Relaxed point defects in SO8La4Se2Cu2 (Ccce)

Each is one defect in a periodic cell, named by the atoms that it adds and removes. Nearby atoms may have rearranged, and its site needn't be the most stable one. Unless it was free, the lattice is the bulk crystal's, which may come from another functional.

Se in place of one La atom (Cu16La31O64S8Se17, charge -1), relaxed in r2SCAN:
136
Lattice="0 11.6202 0 0 0 11.6203 16.1007 2.9051 5.8102" pbc="T T T"
O 0.837 0.822 0.829
O 0.904 6.616 0.833
O 3.713 4.411 1.414
O 3.726 10.144 1.397
O 3.681 7.304 1.476
O 3.576 1.594 1.618
O 0.905 3.736 2.091
O 0.907 9.543 2.073
La 4.954 2.874 2.876
La 2.513 5.795 2.911
Se 6.615 5.812 2.895
S 0.01 8.714 2.911
La 4.981 8.723 2.883
Se 6.615 11.608 2.916
La 2.468 11.655 2.924
O 0.901 2.081 3.742
O 0.93 7.897 3.731
O 3.727 4.327 4.329
Cu 8.068 7.242 4.335
O 3.707 10.132 4.31
O 3.701 1.409 4.41
Cu 8.043 4.381 4.373
O 3.734 7.234 4.382
Cu 8.037 10.215 4.384
Cu 8.045 13.007 4.368
O 0.932 4.99 4.981
O 0.917 10.798 4.997
S 0 -0.001 5.816
La 2.507 2.91 5.803
Se 6.62 2.899 5.801
La 11.169 2.905 5.813
S 0.025 5.814 5.809
La 4.958 5.799 5.806
Se 9.509 5.821 5.821
La 13.616 5.806 5.811
La 2.523 8.707 5.81
Se 6.616 8.706 5.802
La 11.182 8.714 5.814
La 4.948 11.617 5.804
Se 9.571 11.618 5.81
La 13.609 11.62 5.814
S 16.058 14.509 5.809
O 0.901 0.833 6.643
O 0.94 6.637 6.631
O 15.191 7.872 6.631
O 15.151 13.678 6.638
Cu 8.068 4.335 7.245
O 12.403 4.33 7.237
O 3.719 4.385 7.229
O 12.413 10.138 7.242
Cu 8.055 10.209 7.225
Cu 8.055 13.035 7.244
O 3.701 1.468 7.258
O 12.409 7.234 7.294
O 3.746 7.293 7.294
Cu 8.043 7.291 7.285
O 3.707 10.187 7.272
O 12.396 13.045 7.295
O 0.921 3.723 7.907
O 15.175 5.004 7.913
O 0.908 9.531 7.888
O 15.204 10.788 7.9
La 4.971 2.876 8.732
Se 9.487 2.906 8.727
La 13.613 2.903 8.716
La 2.518 5.802 8.706
Se 6.624 5.813 8.708
La 11.177 5.811 8.719
S 16.098 5.821 8.729
La 4.98 8.724 8.726
Se 9.494 8.723 8.724
La 13.623 8.713 8.719
Se 6.616 11.61 8.673
La 11.172 11.619 8.721
La 2.461 11.673 8.67
O 0.902 7.878 9.537
O 15.205 12.445 9.549
O 0.867 2.064 9.552
O 15.202 6.652 9.564
O 3.67 1.507 10.055
O 3.721 4.356 10.14
O 12.411 4.385 10.141
O 12.412 10.191 10.145
Cu 8.04 4.395 10.232
Cu 8.063 7.231 10.221
O 3.69 7.273 10.189
O 12.411 7.294 10.196
O 3.708 10.165 10.205
Cu 7.976 10.225 10.22
Cu 8.029 13.008 10.196
O 12.409 13.098 10.197
O 15.193 3.724 10.797
O 0.911 4.974 10.793
O 15.216 9.546 10.797
O 0.847 10.772 10.787
La 2.504 2.892 11.616
Se 6.614 2.917 11.612
La 11.175 2.904 11.623
La 4.945 5.809 11.615
Se 9.578 5.809 11.626
La 13.62 5.811 11.621
La 2.416 8.63 11.633
Se 6.617 8.677 11.612
La 11.169 8.718 11.622
Se 3.937 11.464 11.584
Se 9.533 11.62 11.623
La 13.619 11.619 11.622
O 15.221 7.892 12.446
O 15.196 13.698 12.453
O 12.408 4.331 13.049
Cu 8.044 4.371 13.009
Cu 8.056 7.247 13.033
O 12.407 10.142 13.046
Cu 8.031 10.196 13.009
Cu 8.035 13.043 13.045
O 12.415 7.24 13.1
O 12.405 13.045 13.101
O 15.182 5.002 13.687
O 15.207 10.769 13.677
Se 9.483 2.911 14.532
La 13.613 2.906 14.528
La 11.174 5.813 14.526
S 16.09 5.814 14.527
Se 9.494 8.72 14.527
La 13.618 8.716 14.527
La 11.172 11.619 14.524
S 16.097 11.605 14.512
O 15.183 6.647 15.345
O 15.17 12.417 15.327
O 12.409 10.192 15.95
O 12.393 4.387 15.952
O 12.407 7.288 16.007
O 12.404 13.102 16.006
O 15.139 3.709 16.603
O 15.196 9.533 16.61
S 16.098 8.697 17.428

Se in place of one La atom (Cu16La31O64S8Se17, charge -3), relaxed in r2SCAN:
136
Lattice="0 11.6202 0 0 0 11.6203 16.1007 2.9051 5.8102" pbc="T T T"
O 0.943 0.754 0.668
O 0.679 6.601 1.217
O 3.649 1.496 1.481
O 3.639 4.397 1.458
O 3.693 7.271 1.521
O 3.786 10.249 1.468
O 1.083 9.44 1.724
O 0.957 3.543 2.203
S 0.106 9.241 2.826
La 4.913 2.923 2.89
Se 6.559 5.818 2.922
La 2.428 11.626 2.9
Se 6.566 11.65 2.924
La 2.422 5.813 2.958
La 4.887 8.738 2.953
O 0.66 1.74 3.7
O 0.827 8.504 3.861
O 3.701 1.449 4.349
Cu 8.032 4.28 4.284
O 3.79 4.402 4.319
Cu 7.986 10.119 4.302
O 3.638 10.188 4.343
Cu 8.038 1.485 4.383
O 3.645 7.261 4.388
Cu 8.03 7.271 4.408
O 1.039 4.589 5.1
S 0.087 5.701 5.356
La 11.202 2.838 5.711
Se 9.471 5.74 5.734
O 0.852 10.733 5.659
Se 9.46 11.565 5.75
Se 6.554 2.934 5.796
La 2.652 2.975 5.837
La 13.602 5.766 5.75
La 4.915 5.884 5.834
La 2.378 8.74 5.845
Se 6.521 8.741 5.82
La 11.205 8.668 5.77
La 4.896 11.627 5.818
La 13.63 11.584 5.77
S 16.055 8.696 6.027
O 0.845 6.712 6.091
S 0.186 0.19 6.383
O 15.169 13.693 6.397
O 1.189 1.274 6.508
O 15.179 7.711 6.69
Cu 8.003 7.192 7.117
Cu 7.961 12.997 7.15
O 12.362 4.278 7.166
O 12.364 7.18 7.23
O 12.445 10.085 7.179
O 12.363 13.018 7.151
O 3.834 1.5 7.335
O 3.75 4.44 7.303
Cu 8.014 4.421 7.275
O 3.657 7.305 7.318
O 3.662 10.23 7.269
Cu 8.037 10.211 7.279
O 15.15 4.931 7.719
O 0.746 4.138 7.932
O 0.838 8.995 7.851
O 14.987 11.463 8.186
Se 9.387 2.884 8.621
Se 9.409 8.62 8.602
La 13.558 2.786 8.655
S 16.027 5.621 8.688
La 11.185 5.748 8.651
Se 6.563 5.851 8.717
La 13.567 8.683 8.742
La 4.919 8.751 8.71
La 11.189 11.539 8.709
Se 6.575 11.634 8.725
La 2.47 11.686 8.706
La 4.948 2.949 8.769
La 2.467 5.865 8.779
S 0.144 8.257 8.904
O 15.876 13.506 9.101
O 0.998 2.312 9.407
O 15.125 6.428 9.523
O 15.808 9.102 9.835
O 1.197 7.91 9.901
O 12.105 13.199 9.909
O 12.176 9.965 9.989
Cu 7.99 4.319 10.099
O 12.441 4.348 10.069
O 12.355 7.176 10.116
Cu 8.031 10.081 10.084
O 3.741 10.21 10.147
O 3.676 1.47 10.211
Cu 8.042 1.492 10.188
O 3.673 4.364 10.178
O 3.828 7.238 10.206
Cu 8.03 7.29 10.203
O 0.854 10.791 10.555
O 0.997 5.125 11.017
S -0.001 -0.001 11.428
La 11.143 2.874 11.452
O 15.075 3.558 11.526
La 11.141 8.682 11.545
Se 9.41 11.554 11.549
La 2.424 2.933 11.633
Se 6.569 2.938 11.648
Se 9.448 5.756 11.565
La 13.63 5.765 11.574
Se 6.561 8.731 11.637
La 2.617 8.752 11.634
La 4.927 11.675 11.636
La 4.92 5.812 11.667
O 14.99 8.151 11.889
Se 13.825 12.234 12.418
O 12.372 4.265 12.988
O 12.426 7.131 13.04
Cu 7.98 7.207 13.012
Cu 8.031 13.002 13.004
O 12.168 12.987 12.951
Cu 8.061 4.411 13.136
Cu 8.038 10.179 13.113
O 12.003 9.866 13.213
O 16.034 14.334 13.598
O 15.177 5.296 13.675
O 15.764 9.872 14.21
La 13.645 2.81 14.389
La 11.205 5.743 14.448
La 13.549 8.725 14.415
Se 9.469 2.842 14.456
S 16.084 6.06 14.538
Se 9.393 8.626 14.527
La 11.15 11.492 14.472
O 15.179 11.936 15.343
O 15.218 6.744 15.519
O 12.391 4.335 15.895
O 12.371 7.236 15.94
O 12.429 13.038 15.897
O 12.386 10.128 15.952
O 15.245 3.812 16.445
O 15.17 9.549 16.85

Se in place of one La atom (Cu16La31O64S8Se17, charge -5), relaxed in r2SCAN:
136
Lattice="0 11.6202 0 0 0 11.6203 16.1007 2.9051 5.8102" pbc="T T T"
O 0.801 0.817 0.816
O 0.892 6.648 0.841
O 3.731 4.417 1.412
O 3.753 7.256 1.45
O 3.38 9.986 1.636
O 3.335 1.704 1.7
O 0.736 9.588 2.085
O 0.881 3.798 2.154
La 4.88 2.834 2.829
La 4.911 8.833 2.782
La 2.562 5.826 2.882
La 2.458 11.619 2.891
Se 6.592 5.795 2.982
Se 6.892 11.642 3.32
O 0.913 7.91 3.714
O 0.883 2.142 3.814
O 3.724 4.338 4.323
Cu 8.084 7.238 4.344
O 3.73 1.428 4.411
Cu 8.099 4.376 4.393
O 3.728 7.255 4.366
O 3.749 10.168 4.363
Cu 8.235 1.661 4.533
Cu 8.233 9.969 4.514
O 0.926 5.004 4.973
O 0.876 10.777 4.995
La 2.553 2.901 5.806
La 11.22 2.926 5.815
S 16.02 2.893 5.795
Se 6.591 2.996 5.818
S 0.022 5.821 5.806
La 4.949 5.818 5.797
Se 9.599 5.817 5.807
La 13.682 5.815 5.809
Se 6.605 8.635 5.805
La 2.558 8.738 5.798
La 11.211 8.69 5.811
S 16.096 8.734 5.814
La 4.975 11.63 5.806
Se 9.697 11.62 5.822
La 13.586 11.612 5.814
O 0.879 0.829 6.632
O 0.925 6.646 6.632
O 15.198 7.885 6.625
O 15.082 13.702 6.605
Cu 8.232 1.651 7.117
Cu 8.238 9.974 7.115
O 3.735 1.477 7.245
O 12.493 4.332 7.221
O 3.719 4.39 7.231
Cu 8.118 4.368 7.242
Cu 8.078 7.244 7.243
O 12.423 10.129 7.244
O 3.732 10.206 7.2
O 12.481 7.213 7.285
O 3.729 7.296 7.278
O 12.416 13.03 7.323
O 0.869 9.492 7.822
O 0.93 3.716 7.883
O 15.202 5.023 7.949
O 15.141 10.752 7.94
Se 6.862 11.625 8.33
Se 6.593 5.79 8.618
Se 9.637 8.645 8.642
La 13.614 2.888 8.733
Se 9.636 2.965 8.656
La 2.55 5.818 8.717
La 11.214 5.802 8.692
La 13.613 8.718 8.731
La 2.478 11.636 8.731
La 11.129 11.616 8.74
S 16.043 11.609 8.745
La 4.908 2.831 8.787
S 16.094 5.86 8.78
La 4.883 8.79 8.783
O 0.788 2.072 9.544
O 0.864 7.82 9.467
O 15.156 6.672 9.596
O 15.125 12.383 9.616
Cu 8.248 7.071 9.927
O 3.33 9.912 9.904
O 3.461 1.617 10.002
Cu 8.22 4.495 9.977
O 3.734 4.374 10.141
O 12.433 4.374 10.135
O 12.406 10.189 10.14
O 3.728 7.208 10.19
O 12.408 7.307 10.204
O 12.396 13.106 10.207
Cu 7.333 10.332 10.368
Cu 7.317 12.761 10.446
O 15.176 3.713 10.78
O 0.894 5.019 10.781
O 15.205 9.551 10.798
O 0.813 10.775 10.791
La 2.483 2.883 11.602
La 11.13 2.883 11.631
S 16.081 2.901 11.623
Se 6.856 3.262 11.609
La 4.975 5.812 11.608
Se 9.691 5.79 11.624
La 13.592 5.815 11.618
Se 6.906 8.271 11.584
La 2.461 8.733 11.621
La 11.113 8.731 11.619
Se 9.588 11.597 11.631
La 13.574 11.61 11.63
Se 5.576 11.501 11.707
O 15.219 7.894 12.441
O 15.162 13.716 12.458
Cu 7.51 10.395 12.814
Cu 7.321 12.846 12.877
O 12.425 4.307 13.042
O 12.387 10.126 13.045
O 12.431 7.245 13.103
O 12.401 13.038 13.116
Cu 8.221 4.503 13.259
Cu 8.222 7.108 13.28
O 15.152 5.04 13.648
O 15.147 10.763 13.642
La 13.613 2.897 14.515
La 11.21 5.809 14.548
S 16.071 5.834 14.495
La 13.613 8.729 14.511
La 11.125 11.617 14.512
S 16.079 11.575 14.466
Se 9.628 2.972 14.596
Se 9.63 8.652 14.589
O 15.175 6.7 15.294
O 15.177 12.399 15.301
O 12.421 10.2 15.93
O 12.469 4.407 15.955
O 12.477 7.284 16.023
O 12.435 13.106 16.002
O 15.12 3.718 16.578
O 15.175 9.572 16.636

Se in place of one La atom (Cu16La31O64S8Se17, charge -4, atomic moments summing to 0.8 μB), loosely relaxed in r2SCAN:
136
Lattice="0 11.6202 0 0 0 11.6203 16.1007 2.9051 5.8102" pbc="T T T"
O 0.818 0.828 0.816
O 0.876 6.656 0.831
O 3.715 4.409 1.427
O 3.767 7.259 1.44
O 3.386 9.997 1.636
O 3.462 1.641 1.676
O 0.882 3.795 2.121
O 0.735 9.598 2.07
La 4.908 8.849 2.788
La 4.885 2.849 2.887
La 2.545 5.843 2.875
Se 6.607 5.814 2.933
La 2.463 11.629 2.893
Se 6.797 11.853 3.461
O 0.9 7.916 3.697
O 0.867 2.14 3.778
O 3.698 4.355 4.328
Cu 8.063 7.25 4.34
O 3.674 1.452 4.441
Cu 8.053 4.388 4.381
O 3.717 7.269 4.36
O 3.744 10.18 4.37
Cu 8.122 10.09 4.517
Cu 8.25 1.765 4.62
O 0.902 5.016 4.966
O 0.867 10.786 4.993
La 2.504 2.921 5.819
La 11.205 2.944 5.807
S 16.031 2.918 5.785
S 0 5.836 5.795
La 4.916 5.819 5.797
La 13.653 5.845 5.789
Se 9.586 5.852 5.769
La 2.532 8.746 5.789
Se 6.606 8.66 5.822
La 11.188 8.733 5.811
S 16.084 8.736 5.806
La 13.597 11.629 5.799
La 4.914 11.657 5.841
Se 9.634 11.651 5.841
Se 6.565 3.038 5.863
O 0.875 0.835 6.635
O 0.898 6.658 6.626
O 15.18 7.894 6.621
O 15.09 13.722 6.587
Cu 8.142 1.614 7.208
O 3.688 4.4 7.234
Cu 8.132 4.367 7.216
O 12.472 4.355 7.207
Cu 8.072 7.236 7.237
Cu 8.148 10.066 7.182
O 12.415 10.148 7.222
O 3.702 10.198 7.216
O 3.698 1.497 7.271
O 12.446 7.249 7.263
O 3.699 7.29 7.268
O 12.422 13.057 7.3
O 0.864 9.517 7.838
O 0.893 3.743 7.879
O 15.184 5.038 7.912
O 15.128 10.772 7.921
Se 6.743 11.655 8.493
Se 6.589 5.731 8.589
Se 9.596 8.699 8.646
La 13.632 2.915 8.713
Se 9.612 2.97 8.659
La 2.503 5.812 8.714
La 11.215 5.812 8.68
S 16.085 5.867 8.745
La 13.623 8.734 8.708
La 11.163 11.646 8.717
S 16.037 11.623 8.727
La 4.905 2.848 8.778
La 4.869 8.744 8.762
La 2.512 11.632 8.776
O 0.825 2.102 9.545
O 0.854 7.847 9.482
O 15.152 6.683 9.561
O 15.123 12.4 9.599
Cu 8.312 6.923 9.817
O 3.446 9.947 9.974
O 3.572 1.559 10.066
O 3.704 4.356 10.136
Cu 8.143 4.37 10.063
O 12.437 4.395 10.124
O 12.415 10.203 10.125
O 3.691 7.187 10.178
O 12.411 7.315 10.185
O 12.419 13.13 10.188
Cu 7.686 10.183 10.3
Cu 7.411 12.592 10.618
O 15.171 3.73 10.785
O 0.881 5.016 10.78
O 15.187 9.569 10.786
O 0.824 10.802 10.776
Se 6.864 8.146 11.305
La 2.525 2.846 11.621
La 11.157 2.91 11.603
S 16.076 2.912 11.624
Se 6.75 3.081 11.624
La 4.929 5.778 11.592
Se 9.649 5.786 11.612
La 13.61 5.832 11.609
La 2.471 8.736 11.622
La 11.147 8.737 11.592
Se 9.637 11.637 11.588
La 13.59 11.63 11.619
Se 6.056 11.028 12.115
O 15.188 7.91 12.426
O 15.154 13.724 12.454
Cu 8.061 9.854 12.855
O 12.42 4.336 13.031
O 12.379 10.147 13.037
Cu 7.565 12.713 13.034
O 12.41 7.263 13.087
O 12.399 13.059 13.105
Cu 8.158 4.445 13.161
Cu 8.139 7.164 13.171
O 15.155 5.028 13.671
O 15.139 10.788 13.651
La 13.617 2.916 14.508
La 11.192 5.819 14.518
S 16.068 5.841 14.507
La 13.607 8.746 14.502
Se 9.488 8.776 14.508
S 16.07 11.599 14.476
La 11.132 11.65 14.51
Se 9.597 2.99 14.56
O 15.157 6.691 15.309
O 15.163 12.422 15.31
O 12.448 4.428 15.934
O 12.393 10.219 15.922
O 12.413 7.321 15.989
O 12.416 13.122 15.993
O 15.134 3.753 16.574
O 15.159 9.568 16.621

Se in place of one Cu atom (Cu15La32O64S8Se17, charge +1), loosely relaxed in r2SCAN:
136
Lattice="0 11.6202 0 0 0 11.6203 16.1007 2.9051 5.8102" pbc="T T T"
S 0.003 0.002 0.003
O 0.923 0.825 0.82
O 0.903 6.633 0.824
O 3.704 4.387 1.432
O 3.649 10.181 1.44
O 3.716 1.488 1.484
O 3.654 7.292 1.48
O 0.918 3.724 2.083
O 0.899 9.555 2.098
S 0.01 2.895 2.906
La 4.895 2.931 2.926
La 2.451 5.81 2.906
Se 6.559 5.864 2.946
La 4.864 8.709 2.917
La 2.463 11.627 2.917
Se 6.707 11.5 3.203
O 0.92 2.072 3.735
O 0.9 7.887 3.734
O 3.674 4.334 4.333
O 3.671 10.148 4.346
O 3.702 1.436 4.383
Cu 8.03 4.397 4.394
O 3.66 7.239 4.385
Cu 8.059 7.244 4.417
Cu 8.134 1.589 4.515
Cu 8.154 9.973 4.54
O 0.907 4.993 4.983
O 0.899 10.79 4.976
La 2.45 2.905 5.81
La 11.211 2.916 5.787
La 4.886 5.826 5.817
Se 9.532 5.816 5.819
La 13.66 5.805 5.803
La 2.446 8.716 5.811
La 11.231 8.697 5.807
Se 9.533 11.604 5.844
La 13.652 11.623 5.797
Se 6.561 2.949 5.861
Se 6.559 8.702 5.862
La 4.873 11.626 5.857
O 0.891 0.823 6.626
O 0.896 6.64 6.641
O 15.204 7.876 6.636
O 15.198 13.707 6.644
O 12.431 4.329 7.234
O 3.665 4.391 7.234
Cu 8.06 4.414 7.244
Cu 8.047 7.233 7.231
O 12.448 10.135 7.22
O 3.654 10.2 7.247
Cu 8.041 13.067 7.223
O 3.651 1.477 7.292
O 12.447 7.231 7.282
O 3.666 7.295 7.296
Cu 8.066 10.145 7.273
O 12.434 13.042 7.271
O 0.904 3.727 7.877
O 15.209 4.971 7.891
O 0.888 9.539 7.876
O 15.198 10.799 7.883
Se 9.554 8.643 8.646
La 4.863 2.917 8.704
Se 9.507 2.898 8.681
La 13.631 2.892 8.712
La 2.447 5.811 8.717
La 11.23 5.805 8.698
Se 6.563 5.858 8.7
La 4.862 8.725 8.728
La 13.662 8.708 8.703
La 2.409 11.626 8.708
Se 6.619 11.629 8.738
La 11.229 11.599 8.663
S 16.094 11.623 8.722
O 0.902 2.093 9.547
O 15.208 6.626 9.544
O 0.887 7.885 9.528
O 15.179 12.435 9.552
Cu 8.156 4.536 9.98
Cu 8.042 9.978 9.984
O 3.678 4.345 10.147
O 12.418 4.369 10.145
Cu 8.069 7.267 10.148
O 3.611 10.126 10.126
O 12.422 10.172 10.123
O 3.65 1.44 10.181
Cu 8.086 1.511 10.16
O 3.651 7.248 10.2
O 12.453 7.272 10.182
O 12.393 13.087 10.188
O 15.189 3.728 10.777
O 0.91 4.982 10.791
O 15.189 9.543 10.794
O 0.898 10.786 10.795
Se 9.551 11.429 11.431
Se 6.708 3.205 11.5
La 2.462 2.922 11.627
La 11.205 2.915 11.62
S -0.001 5.803 11.617
Se 9.534 5.844 11.609
La 13.65 5.792 11.62
La 4.873 5.863 11.625
La 2.411 8.708 11.63
Se 6.621 8.739 11.63
La 11.224 8.662 11.601
S 16.095 8.718 11.62
La 4.793 11.576 11.58
La 13.61 11.61 11.61
S 16.089 14.52 11.607
O 15.192 7.886 12.441
O 15.178 13.697 12.431
Se 7.471 12.611 12.612
O 12.422 4.32 13.042
O 12.39 10.137 13.039
Cu 8.039 7.225 13.068
O 12.43 7.222 13.091
Cu 8.084 10.169 13.138
O 12.393 13.043 13.091
Cu 8.134 4.51 13.214
O 15.193 4.979 13.705
O 15.172 10.796 13.689
La 13.636 2.899 14.519
La 11.21 5.785 14.535
S 16.097 5.816 14.522
Se 9.506 8.683 14.52
La 13.629 8.712 14.514
La 11.202 11.624 14.537
S 16.083 11.618 14.513
Se 9.505 2.985 14.609
O 15.193 6.652 15.339
O 15.185 12.449 15.343
O 12.421 10.198 15.942
O 12.453 4.383 15.953
O 12.428 7.282 15.997
O 12.421 13.093 15.99
O 15.202 3.733 16.605
O 15.191 9.532 16.604

Se in place of one Cu atom (Cu15La32O64S8Se17, charge -1), loosely relaxed in r2SCAN:
136
Lattice="0 11.6202 0 0 0 11.6203 16.1007 2.9051 5.8102" pbc="T T T"
S 0.005 5.808 0.007
O 0.926 0.823 0.827
O 0.912 6.636 0.828
O 3.696 4.369 1.421
O 3.691 10.197 1.406
O 3.72 1.474 1.47
O 3.667 7.283 1.467
O 0.916 3.724 2.073
O 0.916 9.539 2.073
S 0.011 2.9 2.901
La 4.949 2.894 2.892
La 2.488 5.8 2.887
Se 6.541 5.864 2.89
S 0.006 8.712 2.893
La 4.893 8.716 2.908
La 2.493 11.618 2.889
Se 6.495 11.483 2.986
O 0.917 2.075 3.727
O 0.902 7.876 3.717
O 3.699 4.317 4.312
O 3.626 10.117 4.334
O 3.692 1.425 4.365
O 3.655 7.23 4.384
Cu 8.036 7.287 4.372
Cu 8.04 10.139 4.401
Cu 7.865 12.825 4.565
Cu 7.784 4.655 4.65
O 0.916 4.982 4.98
O 0.904 10.811 4.964
S 0.004 0.011 5.8
La 2.49 2.893 5.798
La 11.218 2.918 5.824
S 0 5.802 5.799
La 4.876 5.818 5.81
La 13.653 5.818 5.819
La 2.444 8.708 5.805
Se 6.562 8.685 5.825
La 11.209 8.718 5.807
La 4.892 11.593 5.792
Se 9.541 11.602 5.844
La 13.634 11.622 5.819
Se 6.542 2.895 5.865
Se 9.525 5.876 5.873
O 0.912 0.832 6.628
O 0.89 6.637 6.63
O 15.207 13.704 6.638
O 15.198 7.894 6.65
O 12.44 4.343 7.241
O 3.66 4.392 7.225
Cu 8.051 10.121 7.229
O 12.422 10.144 7.241
O 3.662 10.176 7.229
O 3.666 1.47 7.284
Cu 8.036 1.473 7.289
Cu 8.037 4.373 7.289
O 12.432 7.24 7.289
O 3.655 7.285 7.283
Cu 8.041 7.287 7.286
O 12.436 13.048 7.295
O 0.906 3.726 7.875
O 15.208 4.977 7.886
O 0.897 9.548 7.898
O 15.196 10.801 7.872
Se 6.551 11.598 8.644
S 0.008 2.902 8.71
La 4.893 2.915 8.712
Se 9.524 2.928 8.708
La 13.641 2.908 8.714
La 2.443 5.806 8.705
Se 6.562 5.825 8.685
La 11.209 5.812 8.715
La 4.884 8.703 8.705
Se 9.546 8.667 8.668
La 13.637 8.719 8.709
La 2.486 11.616 8.714
La 11.197 11.617 8.721
O 0.917 2.082 9.538
O 15.206 6.633 9.535
O 0.9 7.893 9.546
O 15.203 12.442 9.534
Cu 7.871 9.924 9.929
Cu 7.958 1.533 10.041
O 3.626 4.336 10.116
Cu 8.041 4.402 10.141
O 12.452 4.406 10.123
Cu 8.052 7.223 10.121
O 3.694 10.139 10.139
O 12.439 10.19 10.134
O 3.688 1.414 10.195
O 3.657 7.23 10.172
O 12.429 7.296 10.19
O 12.437 13.086 10.186
O 15.194 3.746 10.794
O 0.903 4.972 10.806
O 15.195 9.528 10.779
O 0.914 10.793 10.793
Se 9.318 11.334 11.332
Se 6.49 2.99 11.484
La 2.49 2.895 11.622
La 11.243 2.898 11.621
La 4.891 5.8 11.587
Se 9.541 5.841 11.606
La 13.634 5.815 11.619
Se 6.548 8.642 11.596
La 2.483 8.713 11.615
La 11.197 8.723 11.614
S 0.015 11.622 11.622
La 4.942 11.613 11.609
La 13.654 11.618 11.61
O 15.196 7.879 12.433
O 15.205 13.703 12.434
Cu 7.859 4.554 12.835
O 12.434 10.141 13.035
O 12.433 4.34 13.063
O 12.436 7.246 13.096
Cu 8.037 7.286 13.089
Cu 7.96 10.032 13.143
O 12.48 13.048 13.097
Se 9.077 13.216 13.211
O 15.202 4.975 13.702
O 15.191 10.798 13.706
La 13.659 2.916 14.532
La 11.219 5.826 14.541
Se 9.525 8.707 14.549
La 13.64 8.716 14.526
La 11.243 11.624 14.515
S 16.095 11.626 14.533
Se 9.351 3.345 14.96
O 15.203 6.638 15.342
O 15.19 12.448 15.362
O 12.469 4.4 15.966
O 12.442 7.294 16.011
O 12.453 10.176 15.973
O 12.432 13.115 16.007
O 15.215 3.739 16.609
O 15.201 9.536 16.608

Se in place of one Cu atom (Cu15La32O64S8Se17, charge -3), loosely relaxed in r2SCAN:
136
Lattice="0 11.6202 0 0 0 11.6203 16.1007 2.9051 5.8102" pbc="T T T"
O 0.903 0.838 0.814
O 0.899 6.607 0.81
O 3.736 1.536 1.535
O 3.654 4.443 1.471
O 3.721 10.242 1.486
O 3.648 7.381 1.55
O 0.9 3.74 2.108
O 0.916 9.593 2.103
S 0.007 2.888 2.917
La 5.032 2.897 2.901
S 0.002 8.736 2.889
La 2.51 5.827 2.953
Se 6.593 5.93 2.984
La 4.925 8.801 3.002
La 2.519 11.66 2.958
Se 6.442 11.522 3.509
O 0.913 2.042 3.717
O 0.9 7.896 3.708
O 3.751 4.347 4.35
O 3.659 1.471 4.446
Cu 8.056 1.518 4.441
Cu 7.979 4.398 4.391
O 3.677 7.263 4.442
Cu 8.061 7.346 4.435
O 3.59 10.137 4.41
Cu 8.071 10.038 4.526
O 0.935 4.968 5.003
O 0.872 10.788 4.992
La 13.599 11.611 5.723
La 2.51 2.946 5.829
La 11.145 2.884 5.774
S 16.089 2.915 5.81
S 0.002 5.782 5.813
La 4.928 5.838 5.846
Se 9.527 5.813 5.813
La 13.61 5.779 5.776
La 11.179 8.687 5.762
Se 9.556 11.596 5.845
Se 6.599 2.981 5.928
La 2.432 8.726 5.853
Se 6.526 8.666 5.929
La 4.874 11.657 5.927
O 0.884 0.824 6.641
O 15.207 7.841 6.584
O 15.193 13.703 6.638
O 0.882 6.603 6.671
O 12.49 10.072 7.132
O 12.4 4.303 7.211
Cu 8.065 7.233 7.23
O 12.421 7.191 7.243
Cu 8.065 10.139 7.247
Cu 8.057 13.03 7.241
O 12.443 13.036 7.223
O 3.676 4.433 7.268
Cu 8.061 4.438 7.345
O 3.653 7.319 7.316
O 3.615 10.206 7.311
O 3.651 1.547 7.381
O 15.219 10.834 7.834
O 0.874 3.715 7.89
O 15.187 4.993 7.89
O 0.872 9.581 7.904
Se 9.576 8.624 8.626
La 13.707 8.641 8.644
La 11.278 11.522 8.618
La 13.611 2.878 8.694
La 11.179 5.768 8.68
La 2.439 5.852 8.724
Se 6.527 5.933 8.665
La 4.889 8.751 8.749
Se 6.609 11.585 8.698
Se 9.441 2.864 8.759
La 4.93 3.002 8.806
La 2.476 11.67 8.795
O 15.181 12.44 9.533
O 0.889 2.086 9.566
O 15.215 6.598 9.586
O 0.865 7.94 9.569
Cu 8.074 4.528 10.034
O 12.633 10.104 10.004
O 12.369 4.324 10.124
O 3.596 4.406 10.142
Cu 8.064 7.249 10.141
O 12.478 7.199 10.128
Cu 8.153 10.059 10.064
O 12.442 13.086 10.143
O 3.712 1.491 10.241
O 3.613 7.315 10.205
O 3.677 10.182 10.181
Cu 8.242 12.692 10.212
O 0.895 4.995 10.738
O 15.18 3.736 10.791
O 15.232 9.521 10.781
O 0.886 10.799 10.789
Se 10.063 11.255 11.263
Se 6.45 3.518 11.524
La 11.271 8.617 11.538
La 11.082 2.809 11.568
S 16.079 2.906 11.626
La 13.597 5.724 11.605
Se 9.554 5.846 11.603
Se 6.606 8.697 11.587
La 13.589 11.581 11.573
La 2.518 2.956 11.662
La 4.869 5.93 11.657
La 2.481 8.8 11.67
La 5.005 11.686 11.681
O 15.177 7.853 12.417
O 15.154 13.706 12.44
Se 7.641 12.544 12.54
Cu 8.226 10.219 12.693
O 12.345 4.267 13.017
Cu 8.055 7.237 13.032
O 12.458 10.07 13.01
Cu 8.059 4.438 13.148
O 12.437 7.162 13.093
O 12.344 13.005 13.062
O 15.171 4.954 13.725
O 15.181 10.816 13.699
La 11.084 11.565 14.432
La 13.554 2.865 14.487
La 11.145 5.768 14.508
S 16.08 5.796 14.535
La 13.611 8.688 14.495
Se 9.44 8.76 14.484
S 16.071 11.653 14.53
Se 9.473 3.001 14.627
O 15.146 12.479 15.34
O 15.168 6.626 15.352
O 12.412 4.367 15.932
O 12.373 10.181 15.876
O 12.342 13.073 15.946
O 12.397 7.265 15.974
O 15.174 3.728 16.603
O 15.173 9.533 16.596
S 16.099 8.704 17.399
